Relaxed structures from a DFT study of HCl adsorbed on GaN(0001), with OH on three in four of the top Ga atoms and H2O on the rest

They can include metastable forms and reference structures, such as a clean host or a free molecule. Learned potentials proposed many of the starting structures, and made any amorphous part.

A slab (ClGa48H25N48O12), relaxed in r2SCAN+rVV10 with the first 57 atoms held:
134
Lattice="11.0056 0 0 -5.5028 9.5311 0 0 0 29" pbc="T T F"
H 1.828 0.011 5
H -0.904 1.588 5.001
H 1.827 3.166 5.001
H 7.331 3.188 5
H 4.599 4.765 5.001
H 7.33 6.343 5
H 1.828 6.365 5.001
H -0.904 7.942 5.001
H 1.827 9.52 5.001
N 7.339 0.003 6.021
N 4.586 1.588 5.954
N 10.085 1.588 6.021
N 1.836 3.18 6.021
N 7.339 3.174 6.02
N -0.917 4.766 5.954
N 4.582 4.765 6.021
N -3.667 6.357 6.02
N 1.836 6.351 6.021
N -0.921 7.942 6.021
N 4.586 7.942 5.954
N -3.667 9.528 6.02
Ga 3.708 0.068 6.604
Ga 0.917 1.588 6.64
Ga 6.341 1.589 6.604
Ga 3.708 3.109 6.604
Ga -1.795 3.245 6.604
Ga 0.839 4.766 6.604
Ga 6.42 4.765 6.64
Ga -1.795 6.286 6.604
Ga 3.708 6.422 6.604
Ga 0.917 7.942 6.64
Ga 6.342 7.943 6.604
Ga 3.708 9.463 6.603
N 3.668 0 8.56
N 9.171 0 8.56
N 0.917 1.589 8.56
N 6.42 1.589 8.56
N -1.834 3.177 8.56
N 3.668 3.177 8.56
N 0.917 4.766 8.56
N 6.42 4.766 8.56
N -1.834 6.354 8.56
N 3.668 6.354 8.56
N -4.586 7.943 8.56
N 0.917 7.943 8.56
Ga 1.834 0 9.198
Ga 7.337 0 9.198
Ga -0.917 1.589 9.198
Ga 4.586 1.589 9.198
Ga 1.834 3.177 9.198
Ga 7.337 3.177 9.198
Ga -0.917 4.766 9.198
Ga 4.586 4.766 9.198
Ga -3.668 6.354 9.198
Ga 1.834 6.354 9.198
Ga -0.917 7.943 9.198
Ga 4.586 7.943 9.198
N 7.336 0 11.141
N -0.915 1.61 11.137
N 4.589 1.588 11.147
N 1.835 3.166 11.138
N 4.582 4.771 11.133
N -3.66 6.342 11.146
N 1.831 6.349 11.137
N -0.914 7.944 11.143
N 4.586 7.954 11.138
N -3.67 9.523 11.13
N 7.335 3.167 11.15
N -0.921 4.777 11.151
Ga 3.664 0 11.793
Ga 9.174 0.024 11.777
Ga 0.918 1.572 11.784
Ga 6.416 1.577 11.816
Ga -1.835 3.194 11.811
Ga 3.673 3.178 11.782
Ga 0.914 4.753 11.777
Ga 6.41 4.753 11.78
Ga -1.825 6.366 11.817
Ga 3.669 6.365 11.77
Ga -4.582 7.934 11.771
Ga 0.92 7.943 11.787
N 9.193 0.048 13.708
N 0.93 1.553 13.713
N 3.674 3.191 13.723
N 0.926 4.738 13.723
N 6.392 4.742 13.711
N 3.671 6.387 13.718
N 0.936 7.929 13.717
N 6.421 7.913 13.716
N -1.847 9.529 13.721
N 6.412 1.558 13.784
N -1.838 3.218 13.766
N -1.832 6.383 13.793
Ga 1.842 3.142 14.293
Ga 1.837 6.346 14.301
Ga 7.317 6.323 14.309
Ga 4.59 7.979 14.285
Ga -0.895 1.628 14.389
Ga 4.558 1.584 14.396
Ga 7.324 3.158 14.37
Ga -0.896 4.793 14.436
Ga 4.57 4.778 14.377
Ga -0.884 7.983 14.42
Ga -3.658 9.501 14.396
Ga 1.867 9.503 14.4
O -0.502 8.448 16.138
O 4.269 1.717 16.206
O -0.571 1.817 16.182
O 1.897 2.891 16.21
O 7.353 3.404 16.207
O 4.217 4.885 16.184
O -0.471 5.029 16.21
O 7.058 5.935 16.168
O 1.91 6.078 16.202
O 4.637 8.216 16.201
O -3.99 9.335 16.197
O 2.269 9.332 16.182
H 7.16 4.919 16.32
H 2.741 2.375 16.429
H 2.748 5.536 16.398
H 1.05 5.601 16.439
H 3.791 8.722 16.433
H 5.48 8.737 16.417
H 1.067 2.387 16.456
H 4.428 0.829 16.571
H -1.28 2.275 16.648
H 1.505 8.941 16.634
H 6.668 2.904 16.672
H 4.862 5.427 16.653
H -1.105 5.471 16.797
H -1.02 7.999 16.842
H -3.348 8.864 16.755
H -3.396 6.424 16.904
Cl -2.339 7.167 18.125

A slab (ClGa48H25N48O12), relaxed in r2SCAN+rVV10 with the first 57 atoms held:
134
Lattice="11.0056 0 0 -5.5028 9.5311 0 0 0 29" pbc="T T F"
H 1.828 0.011 5
H -0.904 1.588 5.001
H 1.827 3.166 5.001
H 7.331 3.188 5
H 4.599 4.765 5.001
H 7.33 6.343 5
H 1.828 6.365 5.001
H -0.904 7.942 5.001
H 1.827 9.52 5.001
N 7.339 0.003 6.021
N 4.586 1.588 5.954
N 10.085 1.588 6.021
N 1.836 3.18 6.021
N 7.339 3.174 6.02
N -0.917 4.766 5.954
N 4.582 4.765 6.021
N -3.667 6.357 6.02
N 1.836 6.351 6.021
N -0.921 7.942 6.021
N 4.586 7.942 5.954
N -3.667 9.528 6.02
Ga 3.708 0.068 6.604
Ga 0.917 1.588 6.64
Ga 6.341 1.589 6.604
Ga 3.708 3.109 6.604
Ga -1.795 3.245 6.604
Ga 0.839 4.766 6.604
Ga 6.42 4.765 6.64
Ga -1.795 6.286 6.604
Ga 3.708 6.422 6.604
Ga 0.917 7.942 6.64
Ga 6.342 7.943 6.604
Ga 3.708 9.463 6.603
N 3.668 0 8.56
N 9.171 0 8.56
N 0.917 1.589 8.56
N 6.42 1.589 8.56
N -1.834 3.177 8.56
N 3.668 3.177 8.56
N 0.917 4.766 8.56
N 6.42 4.766 8.56
N -1.834 6.354 8.56
N 3.668 6.354 8.56
N -4.586 7.943 8.56
N 0.917 7.943 8.56
Ga 1.834 0 9.198
Ga 7.337 0 9.198
Ga -0.917 1.589 9.198
Ga 4.586 1.589 9.198
Ga 1.834 3.177 9.198
Ga 7.337 3.177 9.198
Ga -0.917 4.766 9.198
Ga 4.586 4.766 9.198
Ga -3.668 6.354 9.198
Ga 1.834 6.354 9.198
Ga -0.917 7.943 9.198
Ga 4.586 7.943 9.198
N 7.328 0 11.145
N -0.91 1.603 11.135
N 1.835 3.171 11.145
N 7.336 3.165 11.145
N -0.919 4.774 11.142
N 4.59 4.769 11.142
N 7.339 6.343 11.138
N 1.83 6.351 11.136
N -0.913 7.944 11.142
N 4.582 7.956 11.134
N -3.666 9.525 11.135
N 4.586 1.589 11.153
Ga 9.167 0.024 11.772
Ga 0.92 1.575 11.787
Ga 6.416 1.583 11.821
Ga -1.832 3.189 11.796
Ga 3.672 3.179 11.784
Ga 0.911 4.763 11.787
Ga 6.429 4.753 11.787
Ga -1.832 6.361 11.802
Ga 3.664 6.366 11.761
Ga 0.918 7.936 11.8
Ga 6.42 7.934 11.767
Ga -1.834 9.527 11.799
N 9.175 0.045 13.707
N 0.935 1.564 13.729
N -1.832 3.199 13.73
N 3.674 3.2 13.747
N 6.425 4.738 13.729
N 0.914 4.752 13.733
N -1.843 6.367 13.747
N 3.675 6.383 13.703
N 0.927 7.918 13.736
N 6.41 7.92 13.702
N -1.844 9.523 13.739
N 6.406 1.569 13.789
Ga 1.828 3.167 14.302
Ga 4.598 4.793 14.286
Ga 4.583 7.98 14.27
Ga -0.903 1.624 14.379
Ga 4.56 1.579 14.399
Ga 7.354 3.157 14.414
Ga -0.925 4.778 14.407
Ga 1.844 6.335 14.377
Ga 7.329 6.338 14.36
Ga -0.911 7.944 14.408
Ga -3.674 9.499 14.374
Ga 1.845 9.505 14.38
O 4.237 1.738 16.207
O -0.631 1.78 16.185
O 1.948 2.943 16.217
O 7.605 3.241 16.222
O -0.785 5.089 16.207
O 4.572 5.079 16.206
O 2.203 6.1 16.173
O 7.019 6.403 16.188
O -0.764 8.182 16.212
O 4.438 8.195 16.198
O -3.953 9.218 16.197
O 2.161 9.312 16.193
H 2.807 2.426 16.434
H 3.676 5.531 16.406
H 5.344 5.654 16.448
H -3.734 8.286 16.404
H 3.512 8.649 16.361
H 5.16 8.799 16.486
H 9.544 1.997 16.632
H 1.157 2.482 16.581
H 1.462 5.67 16.623
H 7.581 5.758 16.64
H 1.418 8.854 16.615
H 4.292 0.891 16.674
H 6.877 2.86 16.727
H -1.115 4.35 16.729
H -0.84 7.338 16.675
H 1.829 0.36 17.488
Cl 2.051 0.934 18.716

A slab (ClGa48H25N48O12), relaxed in r2SCAN+rVV10 with the first 57 atoms held:
134
Lattice="11.0056 0 0 -5.5028 9.5311 0 0 0 29" pbc="T T F"
H 1.828 0.011 5
H -0.904 1.588 5.001
H 1.827 3.166 5.001
H 7.331 3.188 5
H 4.599 4.765 5.001
H 7.33 6.343 5
H 1.828 6.365 5.001
H -0.904 7.942 5.001
H 1.827 9.52 5.001
N 7.339 0.003 6.021
N 4.586 1.588 5.954
N 10.085 1.588 6.021
N 1.836 3.18 6.021
N 7.339 3.174 6.02
N -0.917 4.766 5.954
N 4.582 4.765 6.021
N -3.667 6.357 6.02
N 1.836 6.351 6.021
N -0.921 7.942 6.021
N 4.586 7.942 5.954
N -3.667 9.528 6.02
Ga 3.708 0.068 6.604
Ga 0.917 1.588 6.64
Ga 6.341 1.589 6.604
Ga 3.708 3.109 6.604
Ga -1.795 3.245 6.604
Ga 0.839 4.766 6.604
Ga 6.42 4.765 6.64
Ga -1.795 6.286 6.604
Ga 3.708 6.422 6.604
Ga 0.917 7.942 6.64
Ga 6.342 7.943 6.604
Ga 3.708 9.463 6.603
N 3.668 0 8.56
N 9.171 0 8.56
N 0.917 1.589 8.56
N 6.42 1.589 8.56
N -1.834 3.177 8.56
N 3.668 3.177 8.56
N 0.917 4.766 8.56
N 6.42 4.766 8.56
N -1.834 6.354 8.56
N 3.668 6.354 8.56
N -4.586 7.943 8.56
N 0.917 7.943 8.56
Ga 1.834 0 9.198
Ga 7.337 0 9.198
Ga -0.917 1.589 9.198
Ga 4.586 1.589 9.198
Ga 1.834 3.177 9.198
Ga 7.337 3.177 9.198
Ga -0.917 4.766 9.198
Ga 4.586 4.766 9.198
Ga -3.668 6.354 9.198
Ga 1.834 6.354 9.198
Ga -0.917 7.943 9.198
Ga 4.586 7.943 9.198
N -0.912 1.601 11.132
N 1.836 3.173 11.143
N 7.336 3.163 11.145
N -0.916 4.775 11.141
N 4.586 4.769 11.143
N 7.338 6.34 11.133
N 1.828 6.357 11.142
N -0.912 7.941 11.145
N 4.585 7.955 11.135
N -3.666 9.525 11.13
N 4.59 1.591 11.155
N 1.823 9.529 11.152
Ga 9.167 0.021 11.772
Ga 0.919 1.575 11.777
Ga 6.418 1.584 11.83
Ga -1.83 3.19 11.79
Ga 3.67 3.178 11.786
Ga 0.913 4.765 11.786
Ga 6.427 4.752 11.784
Ga -1.838 6.357 11.802
Ga 3.664 6.368 11.765
Ga -4.579 7.931 11.767
Ga 0.914 7.939 11.818
Ga -1.835 9.527 11.79
N 9.178 0.04 13.707
N 0.932 1.565 13.708
N -1.825 3.201 13.723
N 6.42 4.733 13.717
N 0.921 4.755 13.732
N -1.854 6.359 13.745
N 3.676 6.387 13.71
N 6.423 7.919 13.699
N -1.843 9.527 13.721
N 6.412 1.575 13.809
N 3.668 3.198 13.754
N 0.917 7.923 13.772
Ga 1.822 3.163 14.304
Ga 4.597 4.791 14.284
Ga 4.598 7.981 14.266
Ga -0.898 1.622 14.361
Ga 4.556 1.578 14.397
Ga 7.363 3.169 14.405
Ga -0.915 4.781 14.4
Ga 1.848 6.336 14.39
Ga 7.318 6.338 14.383
Ga -0.936 7.944 14.398
Ga -3.669 9.507 14.371
Ga 1.857 9.508 14.408
O 4.181 1.632 16.206
O -0.623 1.793 16.17
O 1.856 2.863 16.224
O 7.691 3.356 16.21
O -0.69 5.069 16.198
O 4.581 5.06 16.202
O 2.183 6.087 16.188
O 6.971 6.224 16.2
O -1.023 8.176 16.215
O 4.667 8.23 16.188
O -3.962 9.358 16.192
O 2.252 9.386 16.204
H 2.671 2.288 16.409
H 3.699 5.515 16.415
H 5.383 5.636 16.405
H 5.529 8.738 16.382
H 3.847 8.755 16.427
H 1.01 2.38 16.451
H 7.382 5.396 16.505
H 4.241 0.733 16.568
H 9.578 2.141 16.581
H 1.437 5.627 16.603
H -0.955 7.312 16.646
H -3.324 8.731 16.563
H -1.297 4.525 16.713
H 1.559 8.938 16.703
H 7.039 2.94 16.789
Cl 5.683 2.368 18.734
H 6.483 2.532 19.722

A slab (ClGa48H25N48O12), relaxed in r2SCAN+rVV10 with the first 57 atoms held:
134
Lattice="11.0056 0 0 -5.5028 9.5311 0 0 0 29" pbc="T T F"
H 1.828 0.011 5
H -0.904 1.588 5.001
H 1.827 3.166 5.001
H 7.331 3.188 5
H 4.599 4.765 5.001
H 7.33 6.343 5
H 1.828 6.365 5.001
H -0.904 7.942 5.001
H 1.827 9.52 5.001
N 7.339 0.003 6.021
N 4.586 1.588 5.954
N 10.085 1.588 6.021
N 1.836 3.18 6.021
N 7.339 3.174 6.02
N -0.917 4.766 5.954
N 4.582 4.765 6.021
N -3.667 6.357 6.02
N 1.836 6.351 6.021
N -0.921 7.942 6.021
N 4.586 7.942 5.954
N -3.667 9.528 6.02
Ga 3.708 0.068 6.604
Ga 0.917 1.588 6.64
Ga 6.341 1.589 6.604
Ga 3.708 3.109 6.604
Ga -1.795 3.245 6.604
Ga 0.839 4.766 6.604
Ga 6.42 4.765 6.64
Ga -1.795 6.286 6.604
Ga 3.708 6.422 6.604
Ga 0.917 7.942 6.64
Ga 6.342 7.943 6.604
Ga 3.708 9.463 6.603
N 3.668 0 8.56
N 9.171 0 8.56
N 0.917 1.589 8.56
N 6.42 1.589 8.56
N -1.834 3.177 8.56
N 3.668 3.177 8.56
N 0.917 4.766 8.56
N 6.42 4.766 8.56
N -1.834 6.354 8.56
N 3.668 6.354 8.56
N -4.586 7.943 8.56
N 0.917 7.943 8.56
Ga 1.834 0 9.198
Ga 7.337 0 9.198
Ga -0.917 1.589 9.198
Ga 4.586 1.589 9.198
Ga 1.834 3.177 9.198
Ga 7.337 3.177 9.198
Ga -0.917 4.766 9.198
Ga 4.586 4.766 9.198
Ga -3.668 6.354 9.198
Ga 1.834 6.354 9.198
Ga -0.917 7.943 9.198
Ga 4.586 7.943 9.198
N -0.909 1.601 11.129
N 1.833 3.175 11.141
N 7.333 3.162 11.142
N -0.916 4.769 11.139
N 4.585 4.771 11.136
N 7.335 6.341 11.129
N 1.827 6.359 11.146
N 4.588 7.952 11.131
N -3.66 9.527 11.136
N 4.588 1.59 11.158
N -0.911 7.945 11.156
N 1.825 9.53 11.151
Ga 3.668 0.003 11.807
Ga 9.175 0.019 11.765
Ga 0.92 1.578 11.784
Ga 6.418 1.584 11.83
Ga -1.836 3.183 11.789
Ga 3.668 3.183 11.781
Ga 0.913 4.765 11.79
Ga 6.423 4.752 11.78
Ga -1.842 6.35 11.781
Ga 3.667 6.368 11.766
Ga -4.578 7.934 11.769
Ga 0.922 7.944 11.822
N 9.193 0.034 13.686
N 0.935 1.568 13.714
N -1.839 3.189 13.722
N 3.662 3.206 13.731
N 6.415 4.735 13.708
N 0.913 4.758 13.741
N -1.857 6.347 13.718
N 3.675 6.387 13.705
N 6.43 7.923 13.697
N 3.669 -0.001 13.771
N 6.413 1.572 13.802
N 0.925 7.936 13.797
Ga 1.824 3.165 14.315
Ga 4.595 4.789 14.295
Ga -0.933 7.924 14.324
Ga 4.603 7.977 14.272
Ga 7.388 -0.001 14.419
Ga -0.901 1.613 14.371
Ga 4.569 1.609 14.414
Ga 7.348 3.17 14.413
Ga -0.929 4.76 14.374
Ga 1.855 6.333 14.398
Ga 7.312 6.335 14.372
Ga -3.68 9.51 14.398
O -0.589 1.863 16.154
O 4.23 1.914 16.186
O 1.92 2.916 16.22
O 7.583 3.375 16.221
O -0.822 5.097 16.192
O 4.606 5.104 16.196
O 2.224 6.12 16.184
O 6.983 6.247 16.187
O -1.16 7.646 16.198
O 4.637 8.23 16.179
O -3.966 9.374 16.209
O 2.431 9.511 16.166
H 2.822 2.424 16.398
H 3.731 5.566 16.418
H 5.415 5.678 16.388
H -1.08 6.657 16.409
H 5.481 8.742 16.392
H 3.788 8.774 16.382
H 1.135 2.383 16.503
H 7.371 5.414 16.509
H -3.398 8.702 16.61
H 9.591 1.905 16.654
H -1.288 4.429 16.711
H 1.508 5.702 16.68
H 4.597 1.283 16.847
H 6.918 2.926 16.756
H -0.692 8.24 16.908
H 1.731 9.435 16.854
Cl 0.052 9.441 18.043

A slab (ClGa48H25N48O12), relaxed in r2SCAN+rVV10 with the first 57 atoms held:
134
Lattice="11.0056 0 0 -5.5028 9.5311 0 0 0 29" pbc="T T F"
H 1.828 0.011 5
H -0.904 1.588 5.001
H 1.827 3.166 5.001
H 7.331 3.188 5
H 4.599 4.765 5.001
H 7.33 6.343 5
H 1.828 6.365 5.001
H -0.904 7.942 5.001
H 1.827 9.52 5.001
N 7.339 0.003 6.021
N 4.586 1.588 5.954
N 10.085 1.588 6.021
N 1.836 3.18 6.021
N 7.339 3.174 6.02
N -0.917 4.766 5.954
N 4.582 4.765 6.021
N -3.667 6.357 6.02
N 1.836 6.351 6.021
N -0.921 7.942 6.021
N 4.586 7.942 5.954
N -3.667 9.528 6.02
Ga 3.708 0.068 6.604
Ga 0.917 1.588 6.64
Ga 6.341 1.589 6.604
Ga 3.708 3.109 6.604
Ga -1.795 3.245 6.604
Ga 0.839 4.766 6.604
Ga 6.42 4.765 6.64
Ga -1.795 6.286 6.604
Ga 3.708 6.422 6.604
Ga 0.917 7.942 6.64
Ga 6.342 7.943 6.604
Ga 3.708 9.463 6.603
N 3.668 0 8.56
N 9.171 0 8.56
N 0.917 1.589 8.56
N 6.42 1.589 8.56
N -1.834 3.177 8.56
N 3.668 3.177 8.56
N 0.917 4.766 8.56
N 6.42 4.766 8.56
N -1.834 6.354 8.56
N 3.668 6.354 8.56
N -4.586 7.943 8.56
N 0.917 7.943 8.56
Ga 1.834 0 9.198
Ga 7.337 0 9.198
Ga -0.917 1.589 9.198
Ga 4.586 1.589 9.198
Ga 1.834 3.177 9.198
Ga 7.337 3.177 9.198
Ga -0.917 4.766 9.198
Ga 4.586 4.766 9.198
Ga -3.668 6.354 9.198
Ga 1.834 6.354 9.198
Ga -0.917 7.943 9.198
Ga 4.586 7.943 9.198
N -0.911 1.598 11.128
N 1.837 3.174 11.144
N 7.337 3.167 11.144
N -0.916 4.779 11.138
N 7.333 6.34 11.136
N 1.83 6.355 11.143
N -0.913 7.939 11.144
N 4.581 7.953 11.133
N -3.663 9.525 11.126
N 4.591 1.595 11.156
N 4.588 4.767 11.151
N 1.822 9.527 11.151
Ga 9.166 0.019 11.77
Ga 0.92 1.575 11.773
Ga 6.423 1.587 11.825
Ga -1.827 3.191 11.782
Ga 3.668 3.177 11.793
Ga 0.911 4.765 11.79
Ga 6.43 4.751 11.799
Ga -1.843 6.358 11.803
Ga 3.665 6.367 11.771
Ga 0.914 7.935 11.817
Ga 6.421 7.936 11.761
Ga -1.832 9.529 11.783
N 3.669 0 13.715
N 9.173 0.037 13.706
N 0.934 1.561 13.7
N -1.812 3.201 13.703
N 6.425 4.729 13.743
N 0.919 4.753 13.733
N -1.868 6.362 13.747
N 3.677 6.387 13.718
N 6.415 7.933 13.688
N 6.422 1.579 13.799
N 3.664 3.191 13.774
N 0.914 7.916 13.771
Ga -0.901 1.622 14.342
Ga 1.813 3.159 14.316
Ga 4.595 4.791 14.297
Ga 4.599 7.981 14.274
Ga 4.574 1.578 14.376
Ga 7.388 3.167 14.427
Ga -0.922 4.782 14.404
Ga 1.847 6.328 14.399
Ga 7.305 6.342 14.388
Ga -0.939 7.939 14.386
Ga -3.663 9.504 14.357
Ga 1.85 9.508 14.396
O 4.297 1.508 16.224
O -0.62 1.777 16.164
O 1.666 2.869 16.232
O 7.886 3.207 16.174
O 4.591 5.005 16.207
O -0.693 5.078 16.194
O 2.181 6.064 16.191
O 6.869 6.27 16.181
O -1.043 8.208 16.209
O 4.527 8.246 16.203
O -3.843 9.313 16.183
O 2.24 9.323 16.193
H 0.727 2.42 16.369
H 3.727 5.467 16.447
H 5.414 5.554 16.433
H 3.613 8.715 16.375
H 4.383 0.572 16.495
H 2.359 2.245 16.529
H 9.597 2.211 16.54
H 5.267 8.825 16.491
H 1.433 5.619 16.615
H -4.079 7.153 16.57
H -2.996 9.017 16.55
H -1.461 4.731 16.67
H -0.924 7.366 16.671
H 1.539 8.93 16.724
H 7.205 3.116 16.861
H 5.003 2.168 17.323
Cl 5.677 2.666 18.427
